Relaxed structures from a DFT study of the etch step *MoO + *O → MoO2(g) (the Mo is an adatom, and takes O from the terrace) on Mo(110) with 8.0 O per nm² on its terrace

They can include metastable forms and reference structures, such as a clean host or a free molecule. Learned potentials proposed many of the starting structures, and made any amorphous part.

A slab (Mo65O10), relaxed in r2SCAN+rVV10 with the first 32 atoms held:
75
Lattice="10.8912 0 0 -3.6304 10.2683 0 0 0 20" pbc="T T F"
Mo 0.908 1.284 6
Mo 3.63 1.284 6
Mo 6.353 1.284 6
Mo 9.076 1.284 6
Mo 0 3.851 6
Mo 2.723 3.851 6
Mo 5.446 3.851 6
Mo 8.168 3.851 6
Mo -0.908 6.418 6
Mo 1.815 6.418 6
Mo 4.538 6.418 6
Mo 7.261 6.418 6
Mo -1.815 8.985 6
Mo 0.908 8.985 6
Mo 3.63 8.985 6
Mo 6.353 8.985 6
Mo 0 0 8.223
Mo 2.723 0 8.223
Mo 5.446 0 8.223
Mo 8.168 0 8.223
Mo -0.908 2.567 8.223
Mo 1.815 2.567 8.223
Mo 4.538 2.567 8.223
Mo 7.261 2.567 8.223
Mo -1.815 5.134 8.223
Mo 0.908 5.134 8.223
Mo 3.63 5.134 8.223
Mo 6.353 5.134 8.223
Mo -2.723 7.701 8.223
Mo 0 7.701 8.223
Mo 2.723 7.701 8.223
Mo 5.446 7.701 8.223
Mo 0.903 1.274 10.414
Mo 3.65 1.263 10.432
Mo 6.349 1.295 10.43
Mo 9.067 1.291 10.432
Mo 1.785 6.395 10.424
Mo 3.645 9.054 10.396
Mo -0.022 3.824 10.47
Mo 2.702 3.828 10.488
Mo 5.45 3.844 10.48
Mo 8.156 3.866 10.473
Mo -0.897 6.427 10.451
Mo 4.546 6.41 10.458
Mo 7.248 6.42 10.467
Mo -1.803 8.986 10.478
Mo 0.89 8.995 10.472
Mo 6.377 8.976 10.49
Mo 8.16 0.032 12.548
Mo 2.789 7.771 12.475
Mo 2.651 0.002 12.646
Mo 4.554 2.53 12.632
Mo 9.021 5.129 12.589
Mo 10.832 0.042 12.66
Mo 1.878 2.548 12.651
Mo -0.8 2.567 12.659
Mo 7.315 2.562 12.695
Mo 3.581 5.123 12.741
Mo 0.873 5.207 12.708
Mo -2.637 7.619 12.674
Mo 5.384 7.734 12.703
Mo 5.393 0.007 12.84
Mo 6.252 5.157 12.836
Mo -0.037 7.628 12.799
O 6.862 0.888 13.844
O 0.558 3.509 13.832
O 8.73 3.565 13.807
O -2.357 9.319 13.808
O 5.801 9.372 13.81
O 3.277 3.47 13.852
O 5.921 3.497 13.851
O 6.789 6.768 13.857
O 0.363 9.334 13.887
O 0.533 6.467 14.385
Mo 2.456 6.621 14.445

A slab (Mo65O10), relaxed in r2SCAN+rVV10 with the first 32 atoms held:
75
Lattice="10.8912 0 0 -3.6304 10.2683 0 0 0 20" pbc="T T F"
Mo 0.908 1.284 6
Mo 3.63 1.284 6
Mo 6.353 1.284 6
Mo 9.076 1.284 6
Mo 0 3.851 6
Mo 2.723 3.851 6
Mo 5.446 3.851 6
Mo 8.168 3.851 6
Mo -0.908 6.418 6
Mo 1.815 6.418 6
Mo 4.538 6.418 6
Mo 7.261 6.418 6
Mo -1.815 8.985 6
Mo 0.908 8.985 6
Mo 3.63 8.985 6
Mo 6.353 8.985 6
Mo 0 0 8.223
Mo 2.723 0 8.223
Mo 5.446 0 8.223
Mo 8.168 0 8.223
Mo -0.908 2.567 8.223
Mo 1.815 2.567 8.223
Mo 4.538 2.567 8.223
Mo 7.261 2.567 8.223
Mo -1.815 5.134 8.223
Mo 0.908 5.134 8.223
Mo 3.63 5.134 8.223
Mo 6.353 5.134 8.223
Mo -2.723 7.701 8.223
Mo 0 7.701 8.223
Mo 2.723 7.701 8.223
Mo 5.446 7.701 8.223
Mo 0.903 1.283 10.41
Mo 3.653 1.272 10.43
Mo 6.346 1.3 10.433
Mo 9.067 1.295 10.429
Mo 1.78 6.399 10.42
Mo 4.523 6.416 10.445
Mo 3.655 9.046 10.41
Mo -0.02 3.822 10.462
Mo 2.698 3.836 10.497
Mo 5.443 3.851 10.476
Mo 8.161 3.869 10.49
Mo -0.921 6.43 10.469
Mo 7.249 6.427 10.473
Mo -1.809 9.004 10.469
Mo 0.891 9.003 10.459
Mo 6.385 8.976 10.481
Mo 8.156 0.041 12.538
Mo 2.771 7.753 12.483
Mo 2.645 0.021 12.636
Mo 4.563 2.562 12.632
Mo 9.004 5.151 12.649
Mo 10.825 0.042 12.65
Mo 1.878 2.549 12.661
Mo -0.813 2.589 12.651
Mo 7.331 2.556 12.714
Mo 0.851 5.202 12.726
Mo 6.196 5.178 12.701
Mo -0.038 7.657 12.747
Mo 5.335 7.724 12.715
Mo 5.39 0.01 12.835
Mo 3.553 5.14 12.776
Mo -2.694 7.668 12.761
O 6.851 0.878 13.848
O 0.557 3.503 13.84
O 5.931 3.509 13.826
O 8.734 3.518 13.831
O 7.641 6.111 13.845
O -2.362 9.332 13.825
O 5.81 9.312 13.81
O 3.269 3.493 13.862
O 0.342 9.366 13.873
O 0.296 6.442 14.362
Mo 2.232 6.63 14.444

A slab (Mo65O10), relaxed in r2SCAN+rVV10 with the first 32 atoms held:
75
Lattice="10.8912 0 0 -3.6304 10.2683 0 0 0 20" pbc="T T F"
Mo 0.908 1.284 6
Mo 3.63 1.284 6
Mo 6.353 1.284 6
Mo 9.076 1.284 6
Mo 0 3.851 6
Mo 2.723 3.851 6
Mo 5.446 3.851 6
Mo 8.168 3.851 6
Mo -0.908 6.418 6
Mo 1.815 6.418 6
Mo 4.538 6.418 6
Mo 7.261 6.418 6
Mo -1.815 8.985 6
Mo 0.908 8.985 6
Mo 3.63 8.985 6
Mo 6.353 8.985 6
Mo 0 0 8.223
Mo 2.723 0 8.223
Mo 5.446 0 8.223
Mo 8.168 0 8.223
Mo -0.908 2.567 8.223
Mo 1.815 2.567 8.223
Mo 4.538 2.567 8.223
Mo 7.261 2.567 8.223
Mo -1.815 5.134 8.223
Mo 0.908 5.134 8.223
Mo 3.63 5.134 8.223
Mo 6.353 5.134 8.223
Mo -2.723 7.701 8.223
Mo 0 7.701 8.223
Mo 2.723 7.701 8.223
Mo 5.446 7.701 8.223
Mo 9.056 1.294 10.449
Mo -0.033 3.84 10.436
Mo 2.707 3.854 10.439
Mo 1.799 6.423 10.409
Mo 4.514 6.429 10.431
Mo 0.891 9.004 10.432
Mo 3.635 9.01 10.429
Mo 6.359 8.987 10.446
Mo 0.911 1.281 10.459
Mo 3.627 1.291 10.455
Mo 6.319 1.304 10.482
Mo 5.424 3.861 10.478
Mo 8.133 3.885 10.498
Mo -0.924 6.436 10.488
Mo 7.224 6.444 10.477
Mo -1.836 8.997 10.474
Mo 8.143 0.067 12.545
Mo 1.768 2.555 12.635
Mo 9.918 2.634 12.626
Mo 2.661 7.731 12.571
Mo 5.446 0.025 12.674
Mo 10.825 0.092 12.702
Mo 4.43 2.668 12.725
Mo 0.891 5.071 12.671
Mo 3.514 5.209 12.665
Mo 6.191 5.236 12.711
Mo 8.976 5.231 12.715
Mo -0.072 7.703 12.677
Mo 5.346 7.758 12.675
Mo -0.879 10.257 12.738
Mo 7.265 2.614 12.763
Mo 8.069 7.76 12.753
O 6.88 0.93 13.823
O 1.352 0.959 13.847
O 0.442 3.439 13.825
O 4.14 0.987 13.865
O 5.845 3.607 13.87
O 8.653 3.556 13.868
O 7.631 6.14 13.889
O -1.366 8.636 13.881
O 6.569 8.801 13.858
O -0.16 6.172 14.074
Mo 1.833 6.506 14.453

A slab (Mo65O10), relaxed in r2SCAN+rVV10 with the first 32 atoms held:
75
Lattice="10.8912 0 0 -3.6304 10.2683 0 0 0 22.5" pbc="T T F"
Mo 0.908 1.284 6
Mo 3.63 1.284 6
Mo 6.353 1.284 6
Mo 9.076 1.284 6
Mo 0 3.851 6
Mo 2.723 3.851 6
Mo 5.446 3.851 6
Mo 8.168 3.851 6
Mo -0.908 6.418 6
Mo 1.815 6.418 6
Mo 4.538 6.418 6
Mo 7.261 6.418 6
Mo -1.815 8.985 6
Mo 0.908 8.985 6
Mo 3.63 8.985 6
Mo 6.353 8.985 6
Mo 0 0 8.223
Mo 2.723 0 8.223
Mo 5.446 0 8.223
Mo 8.168 0 8.223
Mo -0.908 2.567 8.223
Mo 1.815 2.567 8.223
Mo 4.538 2.567 8.223
Mo 7.261 2.567 8.223
Mo -1.815 5.134 8.223
Mo 0.908 5.134 8.223
Mo 3.63 5.134 8.223
Mo 6.353 5.134 8.223
Mo -2.723 7.701 8.223
Mo 0 7.701 8.223
Mo 2.723 7.701 8.223
Mo 5.446 7.701 8.223
Mo 9.056 1.293 10.449
Mo -0.033 3.839 10.437
Mo 2.706 3.855 10.44
Mo 1.798 6.423 10.409
Mo 4.513 6.429 10.43
Mo 0.891 9.004 10.432
Mo 3.636 9.01 10.429
Mo 6.359 8.986 10.447
Mo 0.911 1.281 10.46
Mo 3.627 1.29 10.455
Mo 6.32 1.304 10.482
Mo 5.424 3.861 10.477
Mo 8.134 3.885 10.497
Mo -0.923 6.437 10.489
Mo 7.223 6.444 10.476
Mo -1.837 8.998 10.474
Mo 8.144 0.067 12.544
Mo 1.768 2.557 12.635
Mo 9.919 2.634 12.627
Mo 2.663 7.732 12.57
Mo 5.445 0.025 12.674
Mo 10.825 0.09 12.703
Mo 4.43 2.667 12.725
Mo 0.891 5.073 12.675
Mo 3.515 5.208 12.665
Mo 6.189 5.236 12.709
Mo 8.974 5.227 12.71
Mo -0.071 7.703 12.677
Mo 5.348 7.757 12.675
Mo -0.879 10.259 12.739
Mo 7.263 2.612 12.763
Mo 8.072 7.757 12.754
O 6.879 0.929 13.823
O 1.35 0.96 13.847
O 0.441 3.44 13.827
O 4.139 0.988 13.866
O 5.845 3.607 13.87
O 8.652 3.555 13.868
O 7.633 6.137 13.887
O -1.366 8.638 13.881
O 6.571 8.799 13.858
O -0.139 6.185 14.086
Mo 1.848 6.51 14.455

A slab (Mo64O8), relaxed in r2SCAN+rVV10 with the first 32 atoms held:
72
Lattice="10.8912 0 0 -3.6304 10.2683 0 0 0 22.5" pbc="T T F"
Mo 0.908 1.284 6
Mo 3.63 1.284 6
Mo 6.353 1.284 6
Mo 9.076 1.284 6
Mo 0 3.851 6
Mo 2.723 3.851 6
Mo 5.446 3.851 6
Mo 8.168 3.851 6
Mo -0.908 6.418 6
Mo 1.815 6.418 6
Mo 4.538 6.418 6
Mo 7.261 6.418 6
Mo -1.815 8.985 6
Mo 0.908 8.985 6
Mo 3.63 8.985 6
Mo 6.353 8.985 6
Mo 0 0 8.223
Mo 2.723 0 8.223
Mo 5.446 0 8.223
Mo 8.168 0 8.223
Mo -0.908 2.567 8.223
Mo 1.815 2.567 8.223
Mo 4.538 2.567 8.223
Mo 7.261 2.567 8.223
Mo -1.815 5.134 8.223
Mo 0.908 5.134 8.223
Mo 3.63 5.134 8.223
Mo 6.353 5.134 8.223
Mo -2.723 7.701 8.223
Mo 0 7.701 8.223
Mo 2.723 7.701 8.223
Mo 5.446 7.701 8.223
Mo 0.919 1.283 10.448
Mo -0.005 3.861 10.448
Mo 2.712 3.867 10.437
Mo 1.81 6.422 10.432
Mo 4.518 6.422 10.437
Mo 3.62 8.986 10.449
Mo 6.357 8.974 10.448
Mo 3.612 1.299 10.474
Mo 6.321 1.293 10.489
Mo 9.074 1.285 10.459
Mo 5.432 3.86 10.47
Mo 8.149 3.878 10.489
Mo -0.929 6.45 10.451
Mo 7.24 6.43 10.474
Mo -1.84 9.002 10.466
Mo 0.87 8.994 10.451
Mo 8.146 0.044 12.578
Mo 9.934 2.572 12.58
Mo 0.869 5.144 12.559
Mo 3.527 5.208 12.591
Mo 0.008 7.695 12.587
Mo 2.7 7.734 12.559
Mo 2.74 0.014 12.748
Mo 5.449 0.013 12.682
Mo 10.829 0.044 12.692
Mo 1.71 2.608 12.654
Mo 7.252 2.573 12.735
Mo 4.404 2.69 12.696
Mo 9.065 5.125 12.682
Mo 6.192 5.218 12.696
Mo 8.162 7.679 12.748
Mo 5.372 7.786 12.654
O 6.881 0.903 13.843
O 4.135 1.001 13.839
O 1.285 1.069 13.849
O 8.703 3.479 13.843
O 5.847 3.566 13.837
O 7.695 6.035 13.839
O -1.252 8.587 13.838
O 6.681 8.7 13.848

A slab (Mo64O8), relaxed in r2SCAN+rVV10 with the first 32 atoms held:
72
Lattice="10.8912 0 0 -3.6304 10.2683 0 0 0 22.5" pbc="T T F"
Mo 0.908 1.284 6
Mo 3.63 1.284 6
Mo 6.353 1.284 6
Mo 9.076 1.284 6
Mo 0 3.851 6
Mo 2.723 3.851 6
Mo 5.446 3.851 6
Mo 8.168 3.851 6
Mo -0.908 6.418 6
Mo 1.815 6.418 6
Mo 4.538 6.418 6
Mo 7.261 6.418 6
Mo -1.815 8.985 6
Mo 0.908 8.985 6
Mo 3.63 8.985 6
Mo 6.353 8.985 6
Mo 0 0 8.223
Mo 2.723 0 8.223
Mo 5.446 0 8.223
Mo 8.168 0 8.223
Mo -0.908 2.567 8.223
Mo 1.815 2.567 8.223
Mo 4.538 2.567 8.223
Mo 7.261 2.567 8.223
Mo -1.815 5.134 8.223
Mo 0.908 5.134 8.223
Mo 3.63 5.134 8.223
Mo 6.353 5.134 8.223
Mo -2.723 7.701 8.223
Mo 0 7.701 8.223
Mo 2.723 7.701 8.223
Mo 5.446 7.701 8.223
Mo 5.461 3.837 10.409
Mo 8.159 3.839 10.429
Mo -0.012 3.855 10.42
Mo 2.729 3.856 10.436
Mo -1.78 8.993 10.435
Mo 6.381 8.964 10.445
Mo 0.912 1.296 10.483
Mo 3.634 1.3 10.479
Mo 6.36 1.279 10.499
Mo 9.087 1.283 10.477
Mo -0.91 6.403 10.482
Mo 1.813 6.405 10.472
Mo 4.534 6.413 10.475
Mo 7.275 6.403 10.466
Mo 0.924 8.965 10.451
Mo 3.631 8.986 10.456
Mo 3.689 5.081 12.559
Mo 6.379 5.08 12.638
Mo 5.495 7.669 12.576
Mo -0.045 7.762 12.634
Mo -3.542 10.203 12.628
Mo 1.716 2.589 12.673
Mo 4.463 2.581 12.676
Mo 7.173 2.588 12.688
Mo 9.886 2.596 12.678
Mo -1.728 5.054 12.663
Mo 0.954 5.089 12.669
Mo -2.698 7.789 12.683
Mo -0.773 10.22 12.664
Mo 1.837 10.217 12.653
Mo 4.691 10.18 12.69
Mo 2.837 7.708 12.795
O 0.36 1.524 13.794
O 3.075 1.59 13.816
O 5.791 1.599 13.817
O 8.553 1.597 13.821
O 2.365 6.046 13.793
O -0.465 6.126 13.801
O 6.924 6.7 13.778
O 3.224 9.336 13.859

A slab (Mo64O8), relaxed in r2SCAN+rVV10 with the first 32 atoms held:
72
Lattice="10.8912 0 0 -3.6304 10.2683 0 0 0 22.5" pbc="T T F"
Mo 0.908 1.284 6
Mo 3.63 1.284 6
Mo 6.353 1.284 6
Mo 9.076 1.284 6
Mo 0 3.851 6
Mo 2.723 3.851 6
Mo 5.446 3.851 6
Mo 8.168 3.851 6
Mo -0.908 6.418 6
Mo 1.815 6.418 6
Mo 4.538 6.418 6
Mo 7.261 6.418 6
Mo -1.815 8.985 6
Mo 0.908 8.985 6
Mo 3.63 8.985 6
Mo 6.353 8.985 6
Mo 0 0 8.223
Mo 2.723 0 8.223
Mo 5.446 0 8.223
Mo 8.168 0 8.223
Mo -0.908 2.567 8.223
Mo 1.815 2.567 8.223
Mo 4.538 2.567 8.223
Mo 7.261 2.567 8.223
Mo -1.815 5.134 8.223
Mo 0.908 5.134 8.223
Mo 3.63 5.134 8.223
Mo 6.353 5.134 8.223
Mo -2.723 7.701 8.223
Mo 0 7.701 8.223
Mo 2.723 7.701 8.223
Mo 5.446 7.701 8.223
Mo 2.714 3.847 10.435
Mo 5.452 3.843 10.423
Mo 8.183 3.844 10.43
Mo -0.001 3.854 10.394
Mo -1.81 8.98 10.431
Mo 6.358 8.999 10.438
Mo 0.908 1.291 10.473
Mo 3.629 1.287 10.474
Mo 6.357 1.29 10.508
Mo 9.077 1.301 10.46
Mo -0.905 6.405 10.48
Mo 1.812 6.399 10.469
Mo 4.528 6.408 10.489
Mo 7.26 6.407 10.482
Mo 0.903 8.981 10.452
Mo 3.619 8.981 10.47
Mo 1.723 2.614 12.58
Mo 9.942 2.572 12.647
Mo 5.457 7.717 12.631
Mo 8.084 7.729 12.649
Mo -0.044 7.786 12.626
Mo -3.584 10.17 12.553
Mo 2.729 0.021 12.683
Mo 4.479 2.611 12.669
Mo 7.187 2.586 12.685
Mo -1.709 5.082 12.67
Mo 0.993 5.104 12.668
Mo 3.734 5.145 12.656
Mo 6.454 5.063 12.682
Mo 1.805 10.246 12.668
Mo 4.625 10.187 12.687
Mo 2.641 7.749 12.77
O 5.794 1.623 13.825
O 8.661 1.574 13.811
O 3.05 1.665 13.803
O 2.346 6.094 13.834
O 5.12 6.142 13.814
O 7.824 6.108 13.8
O -0.36 6.155 13.777
O 3.184 9.321 13.865

A slab (Mo65O10), relaxed in r2SCAN+rVV10 with the first 32 atoms held:
75
Lattice="10.8912 0 0 -3.6304 10.2683 0 0 0 22.5" pbc="T T F"
Mo 0.908 1.284 6
Mo 3.63 1.284 6
Mo 6.353 1.284 6
Mo 9.076 1.284 6
Mo 0 3.851 6
Mo 2.723 3.851 6
Mo 5.446 3.851 6
Mo 8.168 3.851 6
Mo -0.908 6.418 6
Mo 1.815 6.418 6
Mo 4.538 6.418 6
Mo 7.261 6.418 6
Mo -1.815 8.985 6
Mo 0.908 8.985 6
Mo 3.63 8.985 6
Mo 6.353 8.985 6
Mo 0 0 8.223
Mo 2.723 0 8.223
Mo 5.446 0 8.223
Mo 8.168 0 8.223
Mo -0.908 2.567 8.223
Mo 1.815 2.567 8.223
Mo 4.538 2.567 8.223
Mo 7.261 2.567 8.223
Mo -1.815 5.134 8.223
Mo 0.908 5.134 8.223
Mo 3.63 5.134 8.223
Mo 6.353 5.134 8.223
Mo -2.723 7.701 8.223
Mo 0 7.701 8.223
Mo 2.723 7.701 8.223
Mo 5.446 7.701 8.223
Mo 3.593 1.235 10.354
Mo 6.382 1.267 10.438
Mo 0.04 3.814 10.432
Mo 2.723 3.82 10.439
Mo 5.459 3.882 10.426
Mo 4.569 6.418 10.409
Mo 0.889 1.287 10.465
Mo 9.072 1.293 10.489
Mo 8.154 3.858 10.507
Mo -0.899 6.393 10.464
Mo 1.836 6.382 10.485
Mo 7.293 6.437 10.455
Mo -1.821 8.984 10.468
Mo 0.93 8.959 10.491
Mo 3.654 8.976 10.473
Mo 6.371 8.986 10.482
Mo 4.484 2.342 12.425
Mo -1.654 5.103 12.572
Mo 3.797 5.122 12.59
Mo 0.073 7.65 12.647
Mo 5.49 7.725 12.615
Mo -0.887 10.224 12.619
Mo 7.181 2.626 12.724
Mo 9.948 2.583 12.699
Mo 0.981 5.137 12.733
Mo 2.896 7.632 12.716
Mo 1.795 10.186 12.671
Mo -3.587 10.251 12.694
Mo 8.123 0.041 12.767
Mo 1.816 2.557 12.772
Mo 6.421 5.195 12.765
Mo -2.547 7.698 12.797
O 7.942 6.075 13.836
O 1.433 6.761 13.846
O 5.878 9.227 13.835
O 0.4 9.275 13.822
O 0.396 1.658 13.884
O 8.521 1.698 13.878
O -2.23 9.328 13.879
O 3.141 9.298 13.887
O 2.413 4.165 13.978
O 6.474 3.809 14.34
Mo 4.551 3.649 14.359

A slab (Mo65O10), relaxed in r2SCAN+rVV10 with the first 32 atoms held:
75
Lattice="10.8912 0 0 -3.6304 10.2683 0 0 0 22.5" pbc="T T F"
Mo 0.908 1.284 6
Mo 3.63 1.284 6
Mo 6.353 1.284 6
Mo 9.076 1.284 6
Mo 0 3.851 6
Mo 2.723 3.851 6
Mo 5.446 3.851 6
Mo 8.168 3.851 6
Mo -0.908 6.418 6
Mo 1.815 6.418 6
Mo 4.538 6.418 6
Mo 7.261 6.418 6
Mo -1.815 8.985 6
Mo 0.908 8.985 6
Mo 3.63 8.985 6
Mo 6.353 8.985 6
Mo 0 0 8.223
Mo 2.723 0 8.223
Mo 5.446 0 8.223
Mo 8.168 0 8.223
Mo -0.908 2.567 8.223
Mo 1.815 2.567 8.223
Mo 4.538 2.567 8.223
Mo 7.261 2.567 8.223
Mo -1.815 5.134 8.223
Mo 0.908 5.134 8.223
Mo 3.63 5.134 8.223
Mo 6.353 5.134 8.223
Mo -2.723 7.701 8.223
Mo 0 7.701 8.223
Mo 2.723 7.701 8.223
Mo 5.446 7.701 8.223
Mo 0.911 1.27 10.431
Mo 3.626 1.271 10.406
Mo 6.37 1.286 10.425
Mo 9.091 1.287 10.442
Mo -0.911 6.413 10.448
Mo 4.541 6.429 10.398
Mo 0.019 3.821 10.46
Mo 2.722 3.819 10.456
Mo 5.448 3.866 10.463
Mo 8.153 3.862 10.507
Mo 1.811 6.403 10.467
Mo 7.287 6.421 10.482
Mo -1.822 8.997 10.468
Mo 0.923 8.981 10.495
Mo 3.651 8.993 10.478
Mo 6.373 8.974 10.472
Mo 4.578 2.449 12.589
Mo -0.883 2.553 12.592
Mo 3.736 5.219 12.57
Mo 0.008 7.642 12.65
Mo 5.453 7.685 12.611
Mo -0.899 10.25 12.628
Mo 8.095 0.034 12.684
Mo 10.865 0.021 12.711
Mo 1.875 2.538 12.72
Mo 7.331 2.503 12.705
Mo -1.719 5.104 12.685
Mo 0.927 5.145 12.708
Mo 6.287 5.197 12.696
Mo 2.834 7.663 12.717
Mo 1.77 10.242 12.67
Mo -2.588 7.667 12.803
O 8.738 3.476 13.827
O 1.398 6.773 13.836
O 5.821 9.236 13.799
O 0.385 9.286 13.812
O 0.404 1.686 13.857
O 7.757 6.065 13.852
O -2.273 9.331 13.852
O 3.136 9.323 13.861
O 5.967 3.39 14.057
O 2.193 4.201 14.088
Mo 4.089 3.87 14.514

A slab (Mo65O10), relaxed in r2SCAN+rVV10 with the first 32 atoms held:
75
Lattice="10.8912 0 0 -3.6304 10.2683 0 0 0 22.5" pbc="T T F"
Mo 0.908 1.284 6
Mo 3.63 1.284 6
Mo 6.353 1.284 6
Mo 9.076 1.284 6
Mo 0 3.851 6
Mo 2.723 3.851 6
Mo 5.446 3.851 6
Mo 8.168 3.851 6
Mo -0.908 6.418 6
Mo 1.815 6.418 6
Mo 4.538 6.418 6
Mo 7.261 6.418 6
Mo -1.815 8.985 6
Mo 0.908 8.985 6
Mo 3.63 8.985 6
Mo 6.353 8.985 6
Mo 0 0 8.223
Mo 2.723 0 8.223
Mo 5.446 0 8.223
Mo 8.168 0 8.223
Mo -0.908 2.567 8.223
Mo 1.815 2.567 8.223
Mo 4.538 2.567 8.223
Mo 7.261 2.567 8.223
Mo -1.815 5.134 8.223
Mo 0.908 5.134 8.223
Mo 3.63 5.134 8.223
Mo 6.353 5.134 8.223
Mo -2.723 7.701 8.223
Mo 0 7.701 8.223
Mo 2.723 7.701 8.223
Mo 5.446 7.701 8.223
Mo 3.603 1.239 10.385
Mo 6.39 1.257 10.436
Mo 5.468 3.866 10.402
Mo 4.568 6.421 10.425
Mo 7.284 6.432 10.44
Mo -1.8 8.972 10.44
Mo 0.889 1.288 10.459
Mo 9.093 1.268 10.492
Mo 0.035 3.818 10.48
Mo 2.719 3.832 10.451
Mo 8.167 3.836 10.509
Mo -0.872 6.389 10.46
Mo 1.841 6.397 10.476
Mo 0.941 8.953 10.491
Mo 3.652 8.971 10.471
Mo 6.365 8.98 10.479
Mo 4.577 2.432 12.445
Mo -0.88 10.224 12.535
Mo -1.712 5.115 12.572
Mo 3.712 5.108 12.63
Mo -2.628 7.612 12.625
Mo 7.256 2.577 12.745
Mo 6.324 5.11 12.735
Mo 2.875 7.621 12.722
Mo 0.019 7.682 12.685
Mo 5.519 7.685 12.665
Mo -3.503 10.235 12.701
Mo 1.833 10.219 12.678
Mo 8.163 0.007 12.754
Mo -0.885 2.548 12.755
Mo 1.926 2.534 12.765
Mo 0.972 5.154 12.791
O 6.956 6.731 13.831
O 0.378 9.345 13.803
O 5.963 9.278 13.825
O 0.532 1.567 13.884
O 8.589 1.629 13.906
O -0.516 4.235 13.875
O 1.377 6.8 13.888
O 3.148 9.29 13.887
O 2.438 4.155 13.97
O 6.785 3.787 14.345
Mo 4.821 3.707 14.381
